Relaxed structures from a DFT study of interstitial B at the intrinsic stacking fault on (111) in Ir (Fm-3m)

They can include metastable forms and reference structures, such as a clean host or a free molecule. Learned potentials proposed many of the starting structures, and made any amorphous part.

A guest at one site (BIr132), relaxed in r2SCAN:
133
Lattice="8.1569 -4.7094 0 0 9.4187 0 0 0 24.4309" pbc="T T T"
Ir 4.079 -2.355 0
Ir 6.799 -2.355 0.001
Ir 0 0 0.001
Ir 2.719 -0.001 0.001
Ir 5.438 0 -0.001
Ir 1.359 2.355 0.001
Ir 4.078 2.355 0
Ir 6.798 2.356 0.001
Ir 0 4.71 0
Ir 2.719 4.71 -0.001
Ir 5.439 4.709 0.001
Ir 1.36 7.065 0.001
Ir 5.439 -3.14 2.215
Ir 1.36 -0.785 2.214
Ir 4.079 -0.785 2.214
Ir 6.798 -0.784 2.214
Ir 0 1.571 2.214
Ir 2.719 1.57 2.215
Ir 5.438 1.57 2.214
Ir 1.36 3.925 2.214
Ir 4.079 3.924 2.214
Ir 6.797 3.924 2.214
Ir 0 6.28 2.215
Ir 2.72 6.279 2.214
Ir 6.798 -3.924 4.428
Ir 2.718 -1.569 4.428
Ir 5.438 -1.57 4.427
Ir 1.36 0.785 4.428
Ir 4.078 0.785 4.427
Ir 6.798 0.785 4.427
Ir 0 3.138 4.428
Ir 2.719 3.139 4.427
Ir 5.439 3.14 4.428
Ir 1.359 5.495 4.427
Ir 4.079 5.495 4.427
Ir 0 7.849 4.428
Ir 4.078 -2.354 6.644
Ir 6.798 -2.354 6.647
Ir 0 0 6.645
Ir 2.719 0 6.647
Ir 5.438 0 6.641
Ir 1.36 2.355 6.647
Ir 4.079 2.355 6.644
Ir 6.797 2.355 6.647
Ir 0 4.709 6.644
Ir 2.719 4.71 6.641
Ir 5.438 4.709 6.647
Ir 1.36 7.064 6.647
Ir 4.084 -0.783 8.849
Ir 6.794 -0.781 8.849
Ir 5.437 1.565 8.849
Ir 1.364 3.928 8.849
Ir 4.074 3.926 8.849
Ir 2.72 6.274 8.849
Ir 5.439 -3.14 8.857
Ir 1.36 -0.785 8.857
Ir 0 1.57 8.857
Ir 2.719 1.57 8.857
Ir 6.798 3.925 8.857
Ir 0 6.28 8.857
Ir 2.743 -1.583 11.03
Ir 5.415 3.126 11.03
Ir 0 3.167 11.03
Ir 6.795 -3.923 11.06
Ir 5.441 -1.567 11.073
Ir 1.362 0.786 11.06
Ir 4.079 0.781 11.073
Ir 6.794 0.786 11.073
Ir 2.716 3.142 11.073
Ir 1.363 5.496 11.073
Ir 4.078 5.491 11.073
Ir 0 7.846 11.06
Ir 5.42 -3.129 13.327
Ir 1.443 -0.833 13.257
Ir 4.082 -0.783 13.328
Ir 6.795 -0.783 13.328
Ir 2.737 1.58 13.327
Ir 5.438 1.567 13.328
Ir 0 1.665 13.257
Ir 1.363 3.926 13.328
Ir 4.076 3.926 13.328
Ir 6.715 3.877 13.257
Ir 0 6.259 13.327
Ir 2.719 6.276 13.328
B 0 0 14.478
Ir 6.702 -3.869 15.64
Ir 2.74 -1.582 15.564
Ir 5.44 -1.555 15.555
Ir 1.455 0.84 15.64
Ir 4.091 0.776 15.555
Ir 6.784 0.779 15.555
Ir 5.418 3.128 15.564
Ir 0 3.164 15.564
Ir 2.718 3.155 15.555
Ir 1.374 5.488 15.555
Ir 4.066 5.486 15.555
Ir 0 7.739 15.64
Ir 4.08 -2.355 17.783
Ir 6.801 -2.344 17.791
Ir 0 0 17.806
Ir 2.727 -0.008 17.791
Ir 5.438 0 17.782
Ir 1.356 2.365 17.791
Ir 4.077 2.354 17.783
Ir 6.787 2.353 17.791
Ir 0 4.711 17.783
Ir 2.719 4.71 17.782
Ir 5.431 4.701 17.791
Ir 1.371 7.062 17.791
Ir 5.436 -3.138 20.007
Ir 1.364 -0.787 20.006
Ir 4.081 -0.784 20.002
Ir 6.796 -0.784 20.002
Ir 0 1.574 20.006
Ir 2.722 1.571 20.007
Ir 5.438 1.568 20.002
Ir 1.362 3.926 20.002
Ir 4.077 3.926 20.002
Ir 6.794 3.922 20.006
Ir 0 6.277 20.007
Ir 2.719 6.277 20.002
Ir 6.798 -3.924 22.216
Ir 2.72 -1.57 22.216
Ir 5.441 -1.57 22.219
Ir 1.36 0.785 22.216
Ir 4.077 0.783 22.219
Ir 6.797 0.787 22.219
Ir 0 3.141 22.216
Ir 2.717 3.139 22.219
Ir 5.437 3.139 22.216
Ir 1.361 5.497 22.219
Ir 4.081 5.493 22.219
Ir 0 7.849 22.216

A guest at one site (BIr132), relaxed in r2SCAN:
133
Lattice="8.1569 -4.7094 0 0 9.4187 0 0 0 24.4309" pbc="T T T"
Ir 5.437 -3.139 2.208
Ir 1.359 -0.784 2.208
Ir 4.078 -0.784 2.207
Ir 6.796 -0.786 2.207
Ir 0 1.569 2.208
Ir 2.719 1.57 2.208
Ir 5.439 1.569 2.207
Ir 1.361 3.923 2.207
Ir 4.079 3.926 2.207
Ir 6.798 3.925 2.208
Ir 0 6.278 2.208
Ir 2.718 6.278 2.207
Ir 6.798 -3.925 4.422
Ir 2.718 -1.569 4.421
Ir 5.437 -1.569 4.418
Ir 1.359 0.785 4.422
Ir 4.08 0.785 4.418
Ir 6.797 0.784 4.418
Ir 0 3.138 4.421
Ir 2.72 3.14 4.418
Ir 5.439 3.14 4.421
Ir 1.36 5.493 4.418
Ir 4.077 5.494 4.418
Ir 0 7.849 4.422
Ir 4.072 -2.351 6.628
Ir 6.797 -2.354 6.639
Ir 0 0 6.641
Ir 2.72 0 6.639
Ir 5.438 0 6.638
Ir 1.36 2.356 6.639
Ir 4.085 2.358 6.628
Ir 6.797 2.353 6.639
Ir 0 4.702 6.628
Ir 2.719 4.709 6.638
Ir 5.436 4.709 6.639
Ir 1.36 7.063 6.639
Ir 5.418 -3.128 8.811
Ir 1.365 -0.788 8.841
Ir 0 1.576 8.841
Ir 2.739 1.581 8.811
Ir 6.792 3.921 8.841
Ir 0 6.256 8.811
Ir 4.078 -0.782 8.853
Ir 6.795 -0.787 8.853
Ir 5.44 1.569 8.853
Ir 1.362 3.923 8.853
Ir 4.079 3.927 8.853
Ir 2.716 6.278 8.853
Ir 6.713 -3.876 11.008
Ir 1.444 0.834 11.008
Ir 0 7.751 11.008
Ir 2.741 -1.583 11.078
Ir 5.44 -1.564 11.075
Ir 4.082 0.78 11.075
Ir 6.792 0.784 11.075
Ir 2.717 3.145 11.075
Ir 5.416 3.127 11.078
Ir 0 3.165 11.078
Ir 1.365 5.493 11.075
Ir 4.075 5.49 11.075
B 0 0 12.21
Ir 5.416 -3.127 13.342
Ir 4.082 -0.781 13.346
Ir 6.792 -0.784 13.346
Ir 2.741 1.582 13.342
Ir 5.44 1.564 13.346
Ir 1.365 3.925 13.346
Ir 4.075 3.929 13.346
Ir 0 6.254 13.342
Ir 2.717 6.274 13.346
Ir 1.444 -0.834 13.412
Ir 0 1.667 13.412
Ir 6.713 3.875 13.412
Ir 6.792 -3.921 15.58
Ir 2.739 -1.581 15.609
Ir 5.44 -1.569 15.567
Ir 1.365 0.788 15.58
Ir 4.078 0.782 15.567
Ir 6.795 0.786 15.567
Ir 2.716 3.14 15.567
Ir 5.418 3.128 15.609
Ir 0 3.162 15.609
Ir 1.362 5.496 15.567
Ir 4.079 5.491 15.567
Ir 0 7.843 15.58
Ir 4.085 -2.358 17.793
Ir 6.797 -2.354 17.782
Ir 0 0 17.78
Ir 2.72 0 17.782
Ir 5.438 0 17.783
Ir 1.36 2.356 17.782
Ir 4.072 2.351 17.793
Ir 6.797 2.353 17.782
Ir 0 4.716 17.793
Ir 2.719 4.709 17.783
Ir 5.436 4.709 17.782
Ir 1.36 7.063 17.782
Ir 5.439 -3.14 20
Ir 1.359 -0.785 19.999
Ir 4.08 -0.785 20.003
Ir 6.797 -0.784 20.003
Ir 0 1.569 19.999
Ir 2.718 1.569 20
Ir 5.437 1.569 20.003
Ir 1.36 3.925 20.003
Ir 4.077 3.924 20.003
Ir 6.798 3.924 19.999
Ir 0 6.281 20
Ir 2.72 6.278 20.003
Ir 6.798 -3.925 22.213
Ir 2.719 -1.57 22.213
Ir 5.439 -1.569 22.214
Ir 1.359 0.784 22.213
Ir 4.078 0.783 22.214
Ir 6.796 0.786 22.214
Ir 0 3.14 22.213
Ir 2.718 3.14 22.214
Ir 5.437 3.139 22.213
Ir 1.361 5.495 22.214
Ir 4.079 5.493 22.214
Ir 0 7.85 22.213
Ir 4.078 -2.355 24.426
Ir 6.797 -2.355 24.426
Ir 0 0 24.426
Ir 2.719 0 24.426
Ir 5.438 0 24.426
Ir 1.359 2.354 24.426
Ir 4.078 2.355 24.426
Ir 6.797 2.355 24.426
Ir 0 4.709 24.426
Ir 2.719 4.709 24.426
Ir 5.438 4.709 24.426
Ir 1.359 7.064 24.426

A guest at one site (BIr132), relaxed in r2SCAN:
133
Lattice="8.1569 -4.7094 0 0 9.4187 0 0 0 24.4309" pbc="T T T"
Ir 4.079 -2.353 0.005
Ir 6.8 -2.356 0.005
Ir 2.719 0.001 0.003
Ir 5.439 -0.001 0.003
Ir 1.361 2.354 0.003
Ir 4.078 2.354 0.003
Ir 6.796 2.354 0.005
Ir 0.002 4.708 0.005
Ir 2.719 4.711 0.003
Ir 5.437 4.708 0.005
Ir 1.36 7.066 0.005
Ir -0.001 9.418 0.003
Ir 5.438 -3.139 2.219
Ir 1.36 -0.784 2.219
Ir 4.079 -0.784 2.219
Ir 6.799 -0.785 2.22
Ir 0.001 1.569 2.219
Ir 2.719 1.57 2.219
Ir 5.438 1.569 2.219
Ir 1.361 3.925 2.219
Ir 4.078 3.925 2.219
Ir 6.797 3.924 2.22
Ir 0 6.279 2.219
Ir 2.719 6.28 2.22
Ir 6.798 -3.925 4.434
Ir 2.719 -1.569 4.435
Ir 5.439 -1.57 4.434
Ir 1.36 0.785 4.433
Ir 4.079 0.785 4.433
Ir 6.798 0.785 4.434
Ir 0.001 3.139 4.435
Ir 2.719 3.14 4.433
Ir 5.438 3.139 4.435
Ir 1.36 5.495 4.434
Ir 4.079 5.495 4.434
Ir 0 7.849 4.434
Ir 4.079 -2.355 6.653
Ir 6.798 -2.355 6.653
Ir 0 0 6.652
Ir 2.719 -0.001 6.653
Ir 5.439 0 6.652
Ir 1.359 2.355 6.653
Ir 4.08 2.355 6.653
Ir 6.798 2.355 6.653
Ir 0 4.71 6.653
Ir 2.719 4.71 6.652
Ir 5.438 4.71 6.653
Ir 1.36 7.064 6.653
Ir 5.438 -3.139 8.863
Ir 1.36 -0.785 8.861
Ir 4.079 -0.785 8.861
Ir 6.796 -0.784 8.864
Ir 0 1.57 8.861
Ir 2.719 1.57 8.862
Ir 5.438 1.57 8.861
Ir 1.36 3.925 8.861
Ir 4.079 3.925 8.861
Ir 6.799 3.925 8.864
Ir 0 6.279 8.863
Ir 2.719 6.278 8.864
Ir 6.797 -3.924 11.074
Ir 5.438 -1.571 11.074
Ir 8.154 -1.568 11.07
Ir 1.359 0.785 11.069
Ir 4.079 0.785 11.069
Ir 6.799 0.786 11.074
Ir 2.719 3.14 11.069
Ir 5.442 3.142 11.07
Ir 1.359 5.495 11.074
Ir 4.08 5.495 11.074
Ir 0 7.848 11.074
Ir 2.719 7.845 11.07
Ir 5.438 -3.139 13.319
Ir 8.148 -3.133 13.305
Ir 4.078 -0.796 13.305
Ir 6.797 -0.784 13.321
Ir 2.719 1.57 13.289
Ir 5.447 1.576 13.305
Ir 1.35 3.929 13.305
Ir 4.089 3.929 13.305
Ir 6.798 3.925 13.321
Ir 0 6.279 13.319
Ir 2.719 6.278 13.321
Ir 1.361 8.623 13.305
Ir 6.786 -3.916 15.544
Ir 5.437 -1.584 15.544
Ir 8.139 -1.559 15.533
Ir 1.266 0.731 15.462
Ir 4.173 0.731 15.462
Ir 6.81 0.793 15.544
Ir 2.719 3.249 15.462
Ir 5.457 3.15 15.533
Ir 1.347 5.501 15.544
Ir 4.092 5.501 15.544
Ir 0.002 7.834 15.544
Ir 2.719 7.828 15.533
B 2.719 1.57 16.645
Ir 4.09 -2.361 17.765
Ir 6.787 -2.361 17.765
Ir 2.719 -0.102 17.842
Ir 5.458 -0.011 17.774
Ir 6.809 2.348 17.765
Ir 1.271 2.406 17.842
Ir 4.167 2.406 17.842
Ir 0.001 4.722 17.765
Ir 2.719 4.732 17.774
Ir 5.438 4.722 17.765
Ir 8.138 4.698 17.774
Ir 1.349 7.058 17.765
Ir 5.438 -3.139 20.001
Ir 8.151 -3.145 20.008
Ir 4.087 -0.788 20.008
Ir 6.797 -0.784 20.001
Ir 2.719 1.57 20.028
Ir 5.445 1.564 20.008
Ir 1.361 3.933 20.008
Ir 4.077 3.933 20.008
Ir 6.798 3.925 20.001
Ir 0 6.279 20.001
Ir 2.719 6.278 20.001
Ir 1.352 8.631 20.008
Ir 6.796 -3.923 22.219
Ir 5.438 -1.572 22.219
Ir 8.155 -1.568 22.221
Ir 1.356 0.783 22.222
Ir 4.083 0.783 22.222
Ir 6.8 0.786 22.219
Ir 2.719 3.144 22.222
Ir 5.441 3.141 22.221
Ir 1.358 5.496 22.219
Ir 4.081 5.496 22.219
Ir 0 7.847 22.219
Ir 2.719 7.846 22.221

A guest at one site (BIr132), relaxed in r2SCAN:
133
Lattice="8.1569 -4.7094 0 0 9.4187 0 0 0 24.4309" pbc="T T T"
B 1.359 0.785 1.11
Ir 4.096 -0.795 2.232
Ir 6.798 -0.771 2.223
Ir 5.449 1.563 2.223
Ir 8.145 1.564 2.223
Ir 1.359 3.945 2.232
Ir 4.078 3.938 2.223
Ir 6.779 3.914 2.232
Ir 2.731 6.273 2.223
Ir 5.426 6.272 2.223
Ir 8.067 -3.088 2.303
Ir 2.808 1.622 2.303
Ir 1.359 8.53 2.303
Ir 2.728 -1.573 4.464
Ir 5.438 -1.57 4.455
Ir 1.359 0.785 4.483
Ir 4.085 0.778 4.464
Ir 6.797 0.785 4.455
Ir 0.002 3.149 4.464
Ir 2.717 3.149 4.464
Ir 5.437 3.139 4.455
Ir 8.147 3.137 4.464
Ir 1.359 5.495 4.455
Ir 4.078 5.494 4.455
Ir 6.79 5.488 4.464
Ir 6.795 -2.353 6.681
Ir 2.723 -0.002 6.681
Ir 5.44 0.001 6.677
Ir 8.155 0.001 6.677
Ir 1.359 2.359 6.681
Ir 4.08 2.356 6.681
Ir 6.797 2.353 6.677
Ir 2.72 4.711 6.677
Ir 5.436 4.71 6.677
Ir 8.153 4.707 6.681
Ir 1.359 7.062 6.681
Ir 4.079 7.062 6.677
Ir 5.439 -3.141 8.891
Ir 1.359 -0.784 8.889
Ir 4.079 -0.785 8.888
Ir 6.799 -0.785 8.891
Ir 0 1.57 8.889
Ir 2.718 1.57 8.889
Ir 5.436 1.568 8.891
Ir 1.359 3.926 8.888
Ir 4.076 3.924 8.891
Ir 6.796 3.924 8.888
Ir -0.001 6.281 8.891
Ir 2.719 6.281 8.891
Ir 6.798 -3.925 11.099
Ir 2.719 -1.569 11.099
Ir 5.438 -1.57 11.098
Ir 1.359 0.785 11.097
Ir 4.078 0.784 11.099
Ir 6.797 0.785 11.097
Ir 0.001 3.14 11.099
Ir 2.718 3.14 11.099
Ir 5.437 3.139 11.098
Ir 1.359 5.495 11.098
Ir 4.078 5.494 11.097
Ir -0.001 7.85 11.099
Ir 5.437 -3.14 13.337
Ir 1.359 -0.785 13.337
Ir 4.078 -0.785 13.337
Ir 6.797 -0.784 13.337
Ir 0 1.57 13.337
Ir 2.719 1.57 13.337
Ir 5.438 1.569 13.337
Ir 1.359 3.924 13.337
Ir 4.078 3.925 13.337
Ir 6.797 3.925 13.337
Ir -0.001 6.279 13.337
Ir 2.719 6.279 13.337
Ir 6.798 -3.924 15.545
Ir 2.718 -1.57 15.545
Ir 5.437 -1.569 15.545
Ir 1.359 0.785 15.545
Ir 4.078 0.786 15.545
Ir 6.797 0.785 15.547
Ir 0 3.139 15.545
Ir 2.719 3.139 15.545
Ir 5.439 3.14 15.545
Ir 1.359 5.493 15.545
Ir 4.078 5.494 15.547
Ir 0.001 7.849 15.545
Ir 4.076 -2.354 17.754
Ir 6.796 -2.354 17.757
Ir 0 0 17.757
Ir 2.718 0 17.757
Ir 5.436 0.001 17.754
Ir 1.359 2.354 17.757
Ir 4.079 2.355 17.757
Ir 6.799 2.356 17.754
Ir 0 4.707 17.754
Ir 2.719 4.707 17.754
Ir 5.44 4.711 17.754
Ir 1.359 7.063 17.757
Ir 8.153 -3.137 19.973
Ir 4.08 -0.786 19.973
Ir 6.797 -0.783 19.977
Ir 2.723 1.572 19.973
Ir 5.44 1.569 19.977
Ir 8.155 1.568 19.977
Ir 1.359 3.927 19.973
Ir 4.079 3.926 19.977
Ir 6.795 3.923 19.973
Ir 2.72 6.278 19.977
Ir 5.436 6.279 19.977
Ir 1.359 8.63 19.973
Ir 6.791 -3.918 22.186
Ir 5.437 -1.569 22.194
Ir 8.148 -1.567 22.186
Ir 1.359 0.785 22.167
Ir 4.085 0.792 22.186
Ir 6.797 0.785 22.194
Ir 2.728 3.142 22.186
Ir 5.439 3.14 22.194
Ir 1.359 5.493 22.194
Ir 4.078 5.494 22.194
Ir 0.002 7.84 22.186
Ir 2.716 7.84 22.186
Ir 2.809 -0.052 24.348
Ir 1.359 2.458 24.348
Ir 8.067 4.657 24.348
Ir 6.779 -2.344 24.417
Ir 5.449 0.008 24.426
Ir 8.144 0.006 24.426
Ir 6.798 2.341 24.426
Ir 4.097 2.365 24.417
Ir 2.731 4.715 24.426
Ir 5.427 4.717 24.426
Ir 1.359 7.043 24.417
Ir 4.077 7.051 24.426
